Relaxed structures from a DFT study of one CH4 molecule in hydrogenated amorphous silicon, with 10% H (modelled as H12Si108)

They can include metastable forms, forms that only their symmetry keeps from distorting, and reference structures, such as a clean host or a free molecule. Many lattices were held, and may come from another functional. Learned potentials proposed many of the starting structures, and made any amorphous part.

A cell of the film with one added CH4 (1 C, 16 H and 108 Si atoms), relaxed in r2SCAN+rVV10:
125
Lattice="12.8895 0.1706 -0.2173 0.1676 13.565 -0.2378 -0.2162 -0.2357 13.3633" pbc="T T T"
H 11.988 3.515 -0.229
Si 12.386 2.082 -0.137
Si 4.004 8.965 0.132
Si 11.502 10.657 0.194
Si 4.783 13.239 0.186
Si 6.196 6.155 0.376
Si 8.459 5.293 0.549
H 10.982 7.14 0.524
Si 9.518 7.366 0.625
Si 0.878 11.077 0.697
H 11.267 13.474 1.041
Si 3.172 3.364 1.231
H 1.848 4.056 1.243
H 12.586 6.031 1.224
Si 7.213 9.934 1.186
Si 8.555 13.322 1.218
Si 6.55 12.139 1.328
H 1.393 6.41 1.387
H 0.07 7.607 1.381
Si 5.699 8.182 1.513
Si 7.132 1.822 1.726
Si 4.787 4.97 1.817
C 0.395 6.635 1.764
Si 2.753 10.007 1.845
Si 11.989 0.982 1.852
Si 3.17 13.386 1.903
Si 0.946 12.855 2.17
Si 8.198 3.783 2.33
Si 9.074 9.046 2.274
Si 10.878 10.537 2.517
H 10.866 6.543 2.908
H 0.411 6.663 2.856
Si 3.381 1.857 3.026
Si 9.67 12.586 3.165
H 12.75 4.574 3.292
Si 3.883 11.653 3.273
Si 3.611 6.209 3.365
Si 6.44 4.743 3.517
Si 2.603 8.258 3.473
Si 6.01 12.575 3.54
Si 5.611 1.426 3.599
Si 10.709 1.043 3.766
Si 4.988 8.191 3.79
Si 9.373 2.884 4.132
Si 10.516 6.743 4.344
Si 8.647 8.157 4.394
Si 12.413 10.371 4.391
Si 0.672 12.275 4.469
Si 6.698 6.867 4.628
Si 7.975 12.01 4.721
Si 0.422 4.588 4.883
Si 2.741 4.718 5.04
Si 2.738 2.311 5.243
Si 5.929 3.197 5.199
Si 1.106 8.419 5.271
Si 2.84 12.017 5.301
Si 10.096 4.702 5.366
Si 12.166 0.69 5.475
Si 12.52 6.824 5.511
Si 7.916 2.187 5.832
Si 8.627 10.044 5.855
Si 0.515 2.535 6.015
H 11.25 4.23 6.195
Si 10.94 10.7 6.196
Si 7.575 0.045 6.648
Si 3.373 0.479 6.691
Si 6.756 6.303 6.882
Si 3.329 10.412 6.93
Si 11.375 12.941 6.896
Si 5.303 4.493 7.15
Si 3.252 5.646 7.128
Si 2.766 8.109 7.055
Si 8.816 5.257 7.178
Si 5.458 -0.043 7.694
Si 12.084 7.305 7.806
Si 8.362 3.127 7.884
Si 12.117 9.651 7.911
Si 7.374 10.079 7.909
Si 5.275 11.258 8.057
Si 9.421 13.346 8.053
Si 1.287 10.694 8.205
Si 0.822 2.885 8.324
Si 6.653 7.932 8.587
Si 0.353 12.78 8.568
Si 1.929 0.839 8.659
Si 10.157 6.267 8.745
Si 6.298 3.343 8.951
Si 2.128 4.717 9.06
Si 9.768 1.885 9.211
Si 8.951 11.326 9.273
Si 2.571 7.99 9.451
Si 11.864 2.97 9.604
Si 0.779 6.528 9.645
Si 5.509 1.212 9.685
Si 8.264 6.94 9.928
Si 11.11 10.464 9.888
Si 4.853 7.623 10.097
Si 2.194 10.115 10.237
Si 4.335 11.013 10.218
Si 7.201 4.873 10.488
Si 12.325 12.48 10.451
Si 3.291 1.001 10.621
Si 10.882 4.943 10.57
H 12.529 2.2 10.707
Si 3.338 4.577 11.213
Si 12.273 6.759 11.324
Si 6.965 0.524 11.434
Si 8.982 1.774 11.377
Si 8.081 11.87 11.365
Si 5.318 5.78 11.459
Si 5.093 9.371 11.61
Si 3.415 12.596 11.582
Si 11.034 8.877 11.678
Si 8.959 4.095 11.839
Si 8.825 8.116 11.882
Si 1.317 11.538 11.911
Si 10.813 0.405 11.974
H 2.371 5.342 12.073
Si 7.277 9.825 12.247
Si 3.634 2.554 12.38
H 0.191 6.249 12.735
Si 9.845 12.323 12.894
H 2.846 7.653 13.039
H 0.735 1.553 13.121
Si 5.594 1.395 13.161

A cell of the film with one added CH4 (1 C, 16 H and 108 Si atoms), relaxed in r2SCAN+rVV10:
125
Lattice="12.8895 0.1706 -0.2173 0.1676 13.565 -0.2378 -0.2162 -0.2357 13.3633" pbc="T T T"
Si 3.981 8.961 0.119
H 11.944 5.214 0.208
Si 11.489 10.651 0.199
Si 4.772 13.241 0.184
Si 6.213 6.169 0.375
Si 8.485 5.321 0.566
H 11.024 7.283 0.617
Si 9.54 7.405 0.666
Si 0.862 11.084 0.684
H 11.251 13.48 1.033
Si 3.208 3.351 1.203
H 1.924 4.105 1.185
Si 7.179 9.942 1.197
Si 8.546 13.329 1.214
C 12.172 5.087 1.265
Si 6.537 12.15 1.329
H 12.911 4.297 1.382
Si 5.668 8.183 1.512
Si 7.117 1.828 1.721
H 12.571 6.02 1.669
Si 11.988 0.99 1.817
H 11.262 4.809 1.804
Si 4.813 4.951 1.802
Si 2.722 10.003 1.829
Si 3.157 13.383 1.899
Si 0.931 12.854 2.168
Si 8.173 3.795 2.328
Si 9.038 9.074 2.297
Si 10.861 10.547 2.522
Si 3.368 1.857 3.019
H 10.931 6.74 2.977
Si 9.67 12.607 3.161
Si 3.526 6.153 3.288
Si 3.869 11.641 3.265
Si 2.492 8.2 3.392
H 12.704 4.62 3.456
Si 6.429 4.755 3.532
Si 5.997 12.58 3.54
Si 5.597 1.431 3.601
Si 10.717 1.072 3.743
Si 4.886 8.134 3.762
Si 9.356 2.893 4.117
Si 10.495 6.806 4.398
Si 8.598 8.185 4.413
Si 12.401 10.377 4.392
Si 0.663 12.279 4.468
Si 6.65 6.883 4.638
Si 7.971 12.033 4.717
Si 0.415 4.625 5.011
Si 2.733 4.72 5.049
Si 2.723 2.317 5.236
Si 5.925 3.197 5.207
Si 10.078 4.724 5.33
Si 1.079 8.407 5.259
Si 2.834 12.021 5.293
Si 12.153 0.701 5.469
Si 12.487 6.851 5.6
Si 7.919 2.198 5.833
Si 8.605 10.069 5.86
Si 0.513 2.531 6.05
H 11.257 4.241 6.117
Si 10.926 10.699 6.197
Si 7.575 0.058 6.649
Si 3.372 0.482 6.684
Si 6.774 6.305 6.891
Si 3.325 10.412 6.918
Si 11.364 12.943 6.885
Si 2.77 8.107 7.031
Si 3.276 5.651 7.128
Si 5.322 4.494 7.166
Si 8.847 5.27 7.185
Si 5.458 -0.043 7.687
Si 8.377 3.138 7.88
Si 12.085 7.323 7.874
Si 12.107 9.657 7.915
Si 7.367 10.086 7.915
Si 5.268 11.259 8.053
Si 9.418 13.353 8.057
Si 1.285 10.688 8.194
Si 0.842 2.876 8.348
Si 0.351 12.775 8.547
Si 6.671 7.931 8.599
Si 1.937 0.827 8.661
Si 10.172 6.261 8.788
Si 6.317 3.338 8.961
Si 2.139 4.724 9.061
Si 9.775 1.895 9.212
Si 8.943 11.33 9.274
Si 2.585 7.991 9.433
Si 11.88 2.962 9.615
Si 5.522 1.203 9.681
Si 0.801 6.534 9.686
Si 11.094 10.451 9.879
Si 8.27 6.932 9.956
Si 4.862 7.617 10.093
Si 2.195 10.111 10.227
Si 4.334 11.011 10.215
Si 12.316 12.444 10.417
Si 7.22 4.861 10.508
Si 3.302 0.984 10.612
Si 10.925 4.942 10.614
H 12.542 2.144 10.683
Si 3.352 4.574 11.208
Si 6.975 0.517 11.433
Si 8.997 1.769 11.382
Si 12.307 6.789 11.38
Si 8.066 11.856 11.368
Si 5.331 5.777 11.462
Si 5.082 9.365 11.607
Si 3.409 12.587 11.581
Si 11.027 8.884 11.68
Si 10.793 0.334 11.933
Si 8.985 4.092 11.865
Si 8.825 8.117 11.908
Si 1.305 11.532 11.896
H 2.383 5.327 12.074
Si 7.261 9.819 12.258
Si 3.647 2.542 12.355
H 11.991 3.098 12.848
H 0.203 6.375 12.84
Si 9.825 12.296 12.895
H 2.828 7.648 13.024
H 0.815 1.225 13.052
Si 5.595 1.389 13.148
Si 12.261 1.676 13.118

A cell of the film with one added CH4 (1 C, 16 H and 108 Si atoms), relaxed in r2SCAN+rVV10:
125
Lattice="12.8895 0.1706 -0.2173 0.1676 13.565 -0.2378 -0.2162 -0.2357 13.3633" pbc="T T T"
Si 12.409 2.104 -0.198
Si 4.009 8.997 0.031
Si 11.507 10.692 0.115
Si 4.784 13.256 0.112
Si 6.215 6.224 0.313
Si 8.479 5.356 0.503
H 11.064 7.188 0.54
Si 9.583 7.411 0.577
Si 0.886 11.096 0.571
H 11.284 13.479 0.963
Si 3.173 3.411 1.124
H 1.858 4.123 1.147
Si 7.202 9.982 1.08
Si 8.579 13.367 1.131
Si 6.574 12.188 1.242
Si 5.687 8.237 1.443
Si 7.129 1.849 1.609
Si 4.798 5.004 1.718
Si 2.749 10.043 1.736
Si 11.997 0.992 1.773
Si 3.185 13.402 1.826
Si 0.964 12.861 2.044
Si 8.156 3.805 2.24
Si 9.057 9.117 2.172
Si 10.877 10.581 2.435
H 11.013 6.892 2.811
Si 3.398 1.889 2.906
Si 9.696 12.648 3.088
Si 3.538 6.222 3.211
Si 3.921 11.661 3.178
H 12.698 4.675 3.259
Si 2.503 8.252 3.307
Si 6.414 4.785 3.449
Si 5.626 1.464 3.486
Si 6.034 12.618 3.453
Si 10.757 1.093 3.708
Si 4.906 8.219 3.695
Si 9.305 2.901 4.044
Si 10.51 6.956 4.215
Si 8.587 8.272 4.291
Si 12.408 10.353 4.302
Si 0.737 12.189 4.305
Si 6.661 6.927 4.543
Si 7.998 12.096 4.649
Si 0.37 4.605 4.862
Si 2.704 4.782 4.941
Si 2.881 2.376 5.14
Si 5.839 3.247 5.126
Si 9.964 4.89 5.062
Si 1.087 8.42 5.173
Si 2.883 12.024 5.198
Si 12.331 0.59 5.301
H 11.345 4.595 5.549
Si 12.495 6.862 5.478
Si 7.822 2.283 5.79
H 11.353 2.784 5.829
Si 8.619 10.123 5.773
Si 0.689 2.484 5.92
Si 10.95 10.699 6.121
Si 7.605 0.115 6.589
Si 3.413 0.499 6.593
H 9.999 2.059 6.645
C 10.939 2.571 6.806
Si 6.807 6.356 6.801
Si 3.351 10.438 6.841
Si 11.429 12.936 6.764
Si 3.253 5.712 7.027
Si 2.762 8.148 6.951
Si 5.307 4.585 7.084
Si 8.87 5.282 7.072
H 10.812 3.517 7.329
H 11.591 1.919 7.372
Si 5.485 -0.013 7.625
Si 12.105 7.336 7.78
Si 12.132 9.676 7.845
Si 7.396 10.128 7.836
Si 8.267 3.197 7.887
Si 5.292 11.289 7.98
Si 9.49 13.415 7.971
Si 1.302 10.72 8.109
Si 0.885 2.902 8.291
Si 6.694 7.974 8.514
Si 0.376 12.81 8.475
Si 1.973 0.85 8.581
Si 10.187 6.277 8.691
Si 6.215 3.424 8.92
Si 2.169 4.76 8.981
Si 8.979 11.387 9.175
Si 9.724 1.951 9.262
Si 2.585 8.018 9.354
Si 5.513 1.248 9.613
Si 0.805 6.549 9.62
Si 11.918 3.012 9.663
Si 11.125 10.511 9.809
Si 8.289 6.961 9.861
Si 4.873 7.658 9.998
Si 2.21 10.143 10.14
Si 4.348 11.045 10.133
Si 7.205 4.916 10.446
Si 12.336 12.53 10.356
Si 3.304 1.01 10.55
Si 10.915 4.995 10.559
H 12.622 2.299 10.775
Si 3.372 4.621 11.13
Si 12.308 6.812 11.326
Si 8.099 11.904 11.273
Si 6.951 0.546 11.37
Si 8.958 1.799 11.409
Si 5.333 5.844 11.406
Si 5.109 9.4 11.514
Si 3.426 12.613 11.51
Si 11.055 8.926 11.602
Si 8.964 4.137 11.801
Si 8.861 8.137 11.817
Si 1.322 11.564 11.802
Si 10.828 0.44 11.908
H 2.383 5.361 11.985
Si 7.295 9.848 12.145
Si 3.634 2.588 12.282
H 0.16 6.343 12.805
Si 9.858 12.352 12.81
H 2.857 7.682 12.937
Si 5.569 1.411 13.074
H 0.759 1.568 13.07
H 11.798 3.303 13.091

A cell of the film with one added CH4 (1 C, 16 H and 108 Si atoms), relaxed in r2SCAN+rVV10:
125
Lattice="12.8895 0.1706 -0.2173 0.1676 13.565 -0.2378 -0.2162 -0.2357 13.3633" pbc="T T T"
Si 10 12.469 -0.326
Si 5.775 1.564 -0.074
Si 12.395 1.882 -0.092
Si 3.943 8.9 0.262
Si 11.45 10.59 0.341
Si 4.736 13.181 0.326
H 11.984 5.197 0.357
Si 6.178 6.111 0.518
Si 8.45 5.26 0.707
H 10.989 7.219 0.757
Si 9.505 7.344 0.805
Si 0.823 11.021 0.826
H 11.208 13.412 1.181
Si 3.176 3.293 1.346
H 1.896 4.051 1.326
Si 7.141 9.882 1.337
C 12.177 5.044 1.417
Si 8.507 13.267 1.357
Si 6.498 12.09 1.472
Si 5.631 8.124 1.655
H 0.024 4.082 1.756
Si 7.08 1.766 1.862
H 11.252 4.751 1.919
Si 4.78 4.892 1.945
H 12.561 5.967 1.857
Si 11.941 0.927 1.961
Si 2.683 9.942 1.972
Si 3.119 13.323 2.04
Si 0.892 12.797 2.304
Si 9 9.013 2.436
Si 8.138 3.733 2.467
Si 10.822 10.486 2.664
H 10.892 6.682 3.115
Si 3.329 1.797 3.161
Si 9.631 12.546 3.304
Si 3.492 6.095 3.43
Si 3.829 11.581 3.406
Si 2.453 8.138 3.533
H 12.636 4.543 3.622
Si 5.559 1.37 3.741
Si 6.394 4.694 3.673
Si 5.957 12.52 3.683
Si 10.677 1.01 3.89
Si 4.85 8.085 3.906
Si 9.317 2.833 4.258
Si 10.457 6.747 4.536
Si 12.363 10.317 4.532
Si 8.559 8.125 4.552
Si 0.624 12.221 4.606
Si 6.61 6.822 4.778
Si 7.931 11.972 4.86
Si 0.373 4.561 5.164
Si 2.692 4.66 5.186
Si 5.887 3.137 5.347
Si 2.685 2.256 5.38
Si 1.04 8.347 5.4
Si 2.794 11.962 5.434
Si 10.036 4.667 5.467
Si 12.116 0.64 5.613
Si 12.447 6.793 5.74
Si 7.881 2.138 5.974
Si 8.568 10.008 6.001
Si 0.478 2.467 6.201
H 11.224 4.186 6.242
Si 10.889 10.639 6.338
Si 7.538 -0.002 6.791
Si 3.334 0.422 6.826
Si 6.737 6.246 7.032
Si 11.327 12.882 7.029
Si 3.285 10.352 7.059
Si 2.732 8.047 7.172
Si 5.284 4.435 7.305
Si 8.81 5.21 7.327
Si 3.237 5.59 7.267
Si 5.588 13.462 7.59
Si 8.339 3.079 8.022
Si 12.046 7.265 8.015
Si 12.07 9.598 8.058
Si 7.329 10.026 8.056
Si 5.229 11.198 8.194
Si 9.381 13.294 8.198
Si 1.247 10.629 8.336
Si 0.806 2.814 8.498
Si 6.632 7.87 8.74
Si 0.314 12.715 8.691
Si 1.901 0.765 8.805
Si 10.135 6.202 8.93
Si 6.278 3.278 9.102
Si 2.102 4.664 9.203
Si 9.738 1.835 9.354
Si 8.905 11.271 9.416
Si 2.548 7.931 9.574
Si 5.483 1.143 9.822
Si 11.841 2.903 9.763
Si 0.762 6.475 9.824
Si 11.056 10.394 10.021
Si 8.232 6.872 10.096
Si 4.824 7.557 10.234
Si 2.158 10.051 10.368
Si 4.296 10.952 10.356
Si 12.281 12.385 10.562
Si 7.182 4.8 10.65
Si 3.265 0.924 10.756
H 12.497 2.091 10.839
Si 10.886 4.884 10.757
Si 3.315 4.516 11.351
Si 8.958 1.705 11.523
Si 12.27 6.733 11.518
Si 8.026 11.795 11.509
Si 6.936 0.456 11.573
Si 5.294 5.718 11.605
Si 5.043 9.305 11.748
Si 3.371 12.526 11.724
Si 10.989 8.826 11.82
Si 8.947 4.03 12.007
Si 8.787 8.056 12.049
Si 1.268 11.47 12.039
Si 10.754 0.269 12.076
H 2.345 5.268 12.216
Si 7.222 9.757 12.399
Si 3.612 2.484 12.498
H 11.814 3.052 13.02
H 0.172 6.328 12.975
H 0.746 1.284 13.2
H 2.79 7.587 13.166

A cell of the film with one added CH4 (1 C, 16 H and 108 Si atoms), relaxed in r2SCAN+rVV10:
125
Lattice="13.5731 0.2809 -0.1255 0.2768 13.2642 -0.0296 -0.1275 -0.0315 12.9481" pbc="T T T"
Si 12.763 11.518 0.038
Si 0.347 1.557 0.111
Si 2.945 10.123 0.09
H 11.279 0.993 0.184
H 12.366 10.093 0.178
Si 1.526 3.504 0.351
Si 7.251 3.375 0.478
Si 10.747 2.305 0.647
H 12.469 7.903 0.559
H 11.876 3.262 0.776
Si 8.762 8.705 1.037
Si 0.284 7.331 1.148
Si 6.861 7.277 1.119
Si 3.385 2.317 1.236
Si 9.04 12.716 1.191
Si 7.638 10.78 1.342
Si 7.144 1.157 1.392
Si 3.136 5.803 1.836
Si 0.875 5.173 1.861
H 11.929 5.938 1.851
Si 7.468 5.125 1.969
Si 2.935 11.347 2.135
Si 12.79 12.336 2.232
Si 0.19 0.796 2.402
H 11.414 9.569 2.428
Si 2.606 0.477 2.501
Si 10.342 8.585 2.783
Si 10.404 1.936 2.88
Si 3.98 3.919 2.859
Si 10.536 12.859 2.945
Si 1.096 8.533 2.986
Si 11.19 6.407 3.054
Si 3.38 7.7 3.126
Si 5.727 8.094 3.055
Si 0.929 10.814 3.319
Si 6.546 10.265 3.394
Si 9.317 5.183 3.469
Si 6.55 0.771 3.623
Si 5.993 4.593 3.709
Si 12.568 2.459 3.77
Si 4.446 11.07 3.886
Si 0.284 4.183 4.004
Si 4.336 0.113 4.17
Si 9.113 3.04 4.45
Si 8.791 12.8 4.593
Si 6.826 2.77 4.803
Si 2.573 4.066 4.752
Si 6.361 6.636 4.801
Si 12.596 6.162 4.928
Si 0.621 7.52 5.003
Si 9.571 8.923 4.987
Si 2.748 6.564 5.075
Si 8.652 6.687 5.118
Si 7.946 10.648 5.261
Si 1.195 11.101 5.669
Si 9.629 1.224 5.886
Si 11.973 1.49 5.894
Si 3.463 10.379 5.912
Si 4.433 0.664 6.434
Si 3.05 2.593 6.63
Si 3.566 8.11 6.648
Si 11.371 9.022 6.562
Si 0.149 9.166 6.594
Si 0.372 13.069 6.787
Si 5.605 7.18 6.901
Si 6.191 2.163 7.041
H 2.436 5.247 6.994
Si 11.628 6.721 7.046
H 0.815 4.481 7.102
Si 9.416 5.958 7.181
Si 6.837 10.783 7.408
H 1.047 6.185 7.548
Si 4.603 11.75 7.468
C 1.504 5.198 7.55
Si 1.366 1.581 7.833
Si 8.394 1.831 7.771
Si 11.557 2.641 7.943
Si 4.532 3.431 8.242
Si 9.548 3.832 8.275
Si 6.594 8.658 8.375
Si 10.231 9.567 8.534
H 1.776 4.898 8.56
Si 4.837 5.746 8.607
Si 8.719 7.715 8.579
Si 0.891 8.463 8.822
Si 3.205 7.631 8.92
Si 8.616 11.307 8.857
Si 13.42 12.743 8.86
Si 13.499 3.144 9.104
Si 12.752 7.163 9.161
Si 8.921 0.288 9.43
Si 3.307 11.582 9.461
Si 11.261 0.845 9.55
Si 1.657 0.23 9.677
Si 1.097 10.619 9.741
Si 4.98 8.59 10.226
Si 0.128 4.96 10.275
Si 6.38 5.603 10.444
Si 11.326 8.671 10.411
Si 3.936 2.963 10.547
Si 9.725 4.545 10.529
Si 8.524 6.531 10.557
Si 7.578 1.44 11.019
Si 12.461 2.219 11.041
Si 8.312 10.467 11.036
H 12.319 9.564 11.069
Si 6.154 3.427 11.231
H 1.169 8.229 11.255
Si 4.392 10.547 11.319
Si 2.244 4.516 11.372
Si 11.889 4.484 11.372
H 9.462 11.226 11.629
Si 9.304 8.39 11.717
Si 1.791 0.218 11.969
Si 5.452 7.039 12.006
Si 1.144 11.3 12.009
Si 8.977 2.953 12.123
H 11.627 12.145 12.104
Si 3.908 1.213 12.15
Si 6.442 11.214 12.243
Si 6.044 0.27 12.402
Si 3.318 6.262 12.528
Si 1.805 8.003 12.601
H 11.774 5.05 12.746
H 9.532 12.742 12.789

A cell of the film with one added CH4 (1 C, 16 H and 108 Si atoms), relaxed in r2SCAN+rVV10:
125
Lattice="13.5731 0.2809 -0.1255 0.2768 13.2642 -0.0296 -0.1275 -0.0315 12.9481" pbc="T T T"
H 12.081 10.265 -0.014
Si 12.718 11.609 -0.02
Si 0.287 1.514 0.108
Si 2.924 10.088 0.081
Si 1.51 3.448 0.338
Si 7.351 3.325 0.427
H 12.48 7.926 0.578
H 12.188 3.161 0.713
Si 10.706 3.102 0.84
Si 8.768 8.658 1.05
Si 6.857 7.238 1.127
Si 9.011 12.704 1.09
H 10.333 4.512 1.153
Si 0.288 7.303 1.157
Si 7.126 1.128 1.342
Si 3.369 2.276 1.254
Si 7.647 10.739 1.316
Si 0.864 5.131 1.845
Si 7.463 5.078 1.946
Si 3.122 5.749 1.87
H 11.951 5.972 1.902
Si 2.914 11.294 2.136
Si 12.784 12.289 2.215
Si 0.178 0.746 2.398
Si 2.584 0.423 2.492
H 11.387 9.582 2.479
Si 10.442 1.981 2.813
Si 10.327 8.578 2.825
Si 10.518 12.909 2.797
Si 3.938 3.872 2.915
Si 1.099 8.466 3.017
Si 11.185 6.415 3.096
Si 5.706 8.052 3.061
Si 3.363 7.601 3.223
Si 0.91 10.75 3.326
Si 6.542 10.225 3.373
Si 9.299 5.192 3.465
Si 6.518 0.763 3.573
Si 5.979 4.555 3.685
Si 12.587 2.439 3.755
Si 4.443 11.033 3.878
Si 0.289 4.148 3.993
Si 4.315 0.081 4.157
Si 9.122 3.044 4.411
Si 8.764 12.841 4.491
Si 6.835 2.747 4.773
Si 2.536 4.036 4.84
Si 6.341 6.587 4.8
Si 12.597 6.089 4.948
Si 0.627 7.439 5.031
Si 9.552 8.862 5.033
H 11.7 10.77 4.958
Si 8.624 6.651 5.136
H 11.709 12.518 5.142
Si 2.726 6.471 5.216
Si 7.954 10.644 5.225
C 11.472 11.586 5.641
Si 1.197 11.039 5.683
Si 9.638 1.256 5.832
Si 12.002 1.54 5.892
Si 3.472 10.337 5.917
H 10.416 11.576 5.911
Si 4.426 0.645 6.419
Si 11.39 8.817 6.602
Si 0.168 9.068 6.612
H 12.052 11.51 6.561
Si 3.049 2.589 6.664
Si 3.569 8.069 6.697
Si 0.408 13.075 6.752
Si 5.601 7.122 6.907
Si 6.196 2.131 7.014
Si 11.644 6.542 7.068
Si 9.394 5.891 7.181
Si 6.859 10.746 7.39
Si 4.62 11.722 7.463
Si 8.396 1.762 7.739
Si 1.397 1.527 7.823
Si 11.572 2.653 7.929
Si 4.545 3.385 8.256
Si 9.525 3.772 8.254
Si 6.596 8.616 8.365
Si 4.824 5.688 8.605
Si 8.713 7.649 8.588
Si 10.262 9.459 8.55
Si 0.916 8.388 8.797
Si 8.659 11.223 8.844
Si 13.452 12.719 8.825
Si 3.192 7.533 8.94
Si 12.806 7.071 9.112
Si -0.026 2.814 9.165
Si 8.956 0.215 9.383
Si 11.286 0.817 9.497
Si 3.316 11.532 9.452
Si 1.682 0.188 9.675
Si 1.107 10.567 9.708
Si 0.312 4.909 10.108
Si 4.972 8.527 10.225
Si 6.376 5.551 10.443
Si 11.358 8.539 10.42
Si 9.757 4.506 10.486
Si 3.979 2.913 10.567
Si 8.522 6.467 10.564
Si 7.616 1.357 10.986
Si 12.455 2.204 10.997
Si 8.338 10.392 11.028
H 12.38 9.4 11.073
Si 6.212 3.363 11.209
Si 11.987 4.506 11.19
H 1.199 8.162 11.254
Si 4.388 10.49 11.312
Si 2.297 4.463 11.382
H 9.485 11.15 11.626
Si 9.322 8.314 11.731
Si 1.762 0.186 11.97
Si 9.088 2.843 12.046
Si 5.463 6.99 12.013
Si 1.123 11.256 11.982
H 11.713 12.484 12.126
Si 3.899 1.167 12.161
Si 6.45 11.152 12.215
Si 6.043 0.21 12.36
H 11.96 5.127 12.547
Si 3.338 6.212 12.566
Si 1.817 7.952 12.609
H 9.478 12.76 12.677

A cell of the film with one added CH4 (1 C, 16 H and 108 Si atoms), relaxed in r2SCAN+rVV10:
125
Lattice="13.5731 0.2809 -0.1255 0.2768 13.2642 -0.0296 -0.1275 -0.0315 12.9481" pbc="T T T"
Si 12.744 11.538 0.006
Si 0.376 1.554 0.072
Si 2.933 10.115 0.069
H 12.317 10.119 0.119
H 11.335 1.052 0.179
Si 1.527 3.513 0.342
Si 7.319 3.396 0.505
H 12.468 7.913 0.57
Si 10.835 2.37 0.663
H 11.966 3.328 0.783
Si 8.754 8.708 1.035
Si 6.845 7.291 1.138
Si 0.279 7.322 1.157
Si 9.047 12.716 1.214
Si 3.369 2.341 1.272
Si 7.633 10.78 1.35
Si 7.201 1.191 1.465
H 11.89 5.913 1.826
Si 0.853 5.158 1.869
Si 3.112 5.788 1.886
Si 7.445 5.143 1.991
Si 2.924 11.336 2.103
Si 12.78 12.33 2.208
Si 0.184 0.789 2.373
H 11.415 9.561 2.424
Si 2.589 0.464 2.472
Si 10.337 8.581 2.773
Si 10.417 1.944 2.875
Si 3.928 3.92 2.946
Si 11.166 6.398 3.031
Si 1.093 8.514 2.996
Si 10.546 12.864 2.958
Si 5.692 8.083 3.082
Si 3.347 7.64 3.235
Si 0.915 10.8 3.283
Si 6.532 10.254 3.395
Si 9.294 5.186 3.48
Si 6.549 0.77 3.656
Si 5.968 4.597 3.719
Si 12.572 2.437 3.773
Si 4.43 11.064 3.855
Si 0.258 4.169 4.014
Si 4.311 0.113 4.129
Si 9.116 3.035 4.447
Si 8.789 12.798 4.608
Si 6.826 2.787 4.802
Si 6.351 6.63 4.82
Si 2.506 4.078 4.857
Si 12.567 6.15 4.908
Si 0.583 7.512 5.009
Si 9.564 8.917 4.975
Si 8.64 6.689 5.128
Si 2.673 6.513 5.222
Si 7.942 10.636 5.252
Si 1.162 11.087 5.629
Si 3.412 10.324 5.846
Si 9.616 1.226 5.902
Si 11.961 1.474 5.888
Si 4.393 0.671 6.373
Si 13.687 9.455 6.444
Si 11.35 9.015 6.559
Si 3.018 2.61 6.666
Si 3.547 8.092 6.691
Si 0.353 13.039 6.765
Si 5.585 7.159 6.916
Si 6.163 2.198 7.013
Si 11.617 6.706 7.018
Si 9.406 5.958 7.184
Si 6.816 10.757 7.382
Si 4.537 11.688 7.37
Si 1.359 1.529 7.805
Si 8.371 1.851 7.782
Si 11.566 2.651 7.922
Si 4.494 3.436 8.273
Si 9.553 3.836 8.276
Si 6.574 8.646 8.38
Si 10.222 9.567 8.533
H 6.351 13.243 8.492
Si 4.8 5.737 8.62
Si 8.707 7.718 8.574
Si 0.873 8.438 8.765
Si 13.416 12.722 8.846
Si 3.171 7.604 8.946
Si 8.605 11.311 8.853
Si -0.026 2.869 9.138
Si 12.774 7.133 9.086
H 4.447 0.357 9.181
C 5.503 0.217 9.414
Si 8.935 0.306 9.447
Si 3.241 11.474 9.39
Si 11.279 0.853 9.527
Si 1.672 0.178 9.649
Si 1.044 10.569 9.736
H 5.872 1.161 9.812
Si 0.279 4.968 10.113
H 5.893 12.671 10.104
Si 4.968 8.579 10.246
Si 11.333 8.632 10.388
Si 9.78 4.59 10.516
Si 6.377 5.601 10.459
Si 3.977 3.002 10.606
Si 8.52 6.542 10.554
Si 12.514 2.238 10.98
H 12.352 9.497 11.044
Si 8.301 10.488 11.042
Si 7.702 1.472 11.138
Si 12 4.526 11.237
Si 6.212 3.43 11.27
H 1.186 8.194 11.254
Si 4.379 10.554 11.304
Si 2.285 4.539 11.388
H 9.455 11.247 11.627
Si 9.299 8.403 11.711
Si 1.834 0.211 11.944
Si 5.456 7.037 12.027
Si 1.136 11.3 11.993
H 11.632 12.197 12.071
Si 3.943 1.243 12.204
Si 9.074 3.037 12.164
Si 6.431 11.246 12.264
Si 6.096 0.317 12.504
H 11.961 5.1 12.616
Si 3.332 6.264 12.583
Si 1.802 7.991 12.611
H 9.542 12.754 12.813
